Relaxed crystal structures

PdSeO3 (C2/m), relaxed in HSE06+D3:
{"group": "C2/m", "cell": {"a": 6.886, "b": 6.973, "c": 6.937, "beta": 118.71}, "sites": [["Pd", "4e", 0.25, 0.25, 0], ["Se", "4i", 0.1676, 0, 0.3565], ["O", "4i", 0.1067, 0, 0.8635], ["O", "8j", 0.2333, 0.3074, 0.7108]]}

PdAs2O6 (P-31m), relaxed in HSE06+D3:
{"group": "P-31m", "cell": {"a": 4.799, "c": 4.639}, "sites": [["Pd", "1a", 0, 0, 0], ["As", "2d", "1/3", "2/3", 0.5], ["O", "6k", 0.3719, 0, 0.2838]]}

Na2PdO3 (C2/m), relaxed in HSE06+D3:
{"group": "C2/m", "cell": {"a": 5.284, "b": 9.153, "c": 5.507, "beta": 108.93}, "sites": [["Pd", "4g", 0, 0.167, 0], ["Na", "2b", 0, 0.5, 0], ["Na", "2c", 0, 0, 0.5], ["Na", "4h", 0, 0.6579, 0.5], ["O", "4i", 0.2084, 0, 0.2095], ["O", "8j", 0.2524, 0.3181, 0.2097]]}

KPd3O6 (C2/m), relaxed in HSE06+D3:
{"group": "C2/m", "cell": {"a": 5.34, "b": 8.969, "c": 6.577, "beta": 108.31}, "sites": [["Pd", "4g", 0, 0.1664, 0], ["Pd", "2b", 0, 0.5, 0], ["K", "2c", 0, 0, 0.5], ["O", "4i", 0.2017, 0, 0.1687], ["O", "8j", 0.2336, 0.3336, 0.1562]]}

KPd2O3 (R-3m), relaxed in HSE06+D3:
{"group": "R-3m", "cell": {"a": 6.035, "c": 18.176}, "sites": [["Pd", "3a", 0, 0, 0], ["Pd", "9e", 0.5, 0, 0], ["K", "6c", 0, 0, 0.1709], ["O", "18h", 0.8348, 0.1652, 0.0552]]}

Pd3TeO6 (P-3m1), relaxed in HSE06+D3:
{"group": "P-3m1", "cell": {"a": 6.022, "c": 4.296}, "sites": [["Te", "1a", 0, 0, 0], ["Pd", "3e", 0.5, 0, 0], ["O", "6i", 0.8372, 0.1628, 0.2274]]}

Pd3TeO6 (R-3m), relaxed in HSE06+D3:
{"group": "R-3m", "cell": {"a": 6.017, "c": 12.805}, "sites": [["Te", "3a", 0, 0, 0], ["Pd", "9e", 0.5, 0, 0], ["O", "18h", 0.1617, 0.8383, 0.0768]]}

PbPdO2 (Imma), relaxed in HSE06+D3:
{"group": "Imma", "cell": {"a": 9.381, "b": 5.396, "c": 4.611}, "sites": [["Pd", "4c", 0.25, 0.25, 0.25], ["Pb", "4e", 0, 0.25, 0.7748], ["O", "8f", 0.3508, 0, 0]]}

Pb3PdO4 (P4mm), relaxed in HSE06+D3:
{"group": "P4mm", "cell": {"a": 5.608, "c": 4.561}, "sites": [["Pd", "1a", 0, 0, 0.52], ["Pb", "1b", 0.5, 0.5, 0.7341], ["Pb", "2c", 0.5, 0, 0.2055], ["O", "4d", 0.2511, 0.2511, 0.4718]]}

Pb3PdO4 (I4mm), relaxed in HSE06+D3:
{"group": "I4mm", "cell": {"a": 5.611, "c": 9.285}, "sites": [["Pd", "2a", 0, 0, 0.015], ["Pb", "2a", 0, 0, 0.6204], ["Pb", "4b", 0, 0.5, 0.8611], ["O", "8c", 0.2512, 0.2512, -0.0085]]}

KPd3O5 (Cm), relaxed in HSE06+D3:
{"group": "Cm", "cell": {"a": 5.253, "b": 9.005, "c": 6.517, "beta": 107.43}, "sites": [["Pd", "4b", 0, 0.1623, 0], ["Pd", "2a", 0.4872, 0, 0.0005], ["K", "2a", -0.0229, 0, 0.4955], ["O", "4b", 0.2236, 0.3337, 0.1593], ["O", "2a", 0.7911, 0, 0.8346], ["O", "4b", 0.7594, 0.3415, 0.837]]}

RbPd3O6 (Cm), relaxed in HSE06+D3:
{"group": "Cm", "cell": {"a": 5.331, "b": 8.966, "c": 6.754, "beta": 103.37}, "sites": [["Pd", "2a", 0, 0, 0], ["Pd", "4b", 0.0021, 0.3339, 0.0049], ["Rb", "2a", 0.1586, 0, 0.5026], ["O", "2a", 0.4108, 0, 0.165], ["O", "2a", 0.5899, 0, 0.8432], ["O", "4b", 0.8734, 0.1658, 0.1523], ["O", "4b", 0.1318, 0.1678, 0.8548]]}

NaPd2O3 (R-3m), relaxed in HSE06+D3:
{"group": "R-3m", "cell": {"a": 5.966, "c": 16.264}, "sites": [["Pd", "3a", 0, 0, 0], ["Pd", "9e", 0.5, 0, 0], ["Na", "6c", 0, 0, 0.1721], ["O", "18h", 0.8352, 0.1648, 0.0635]]}
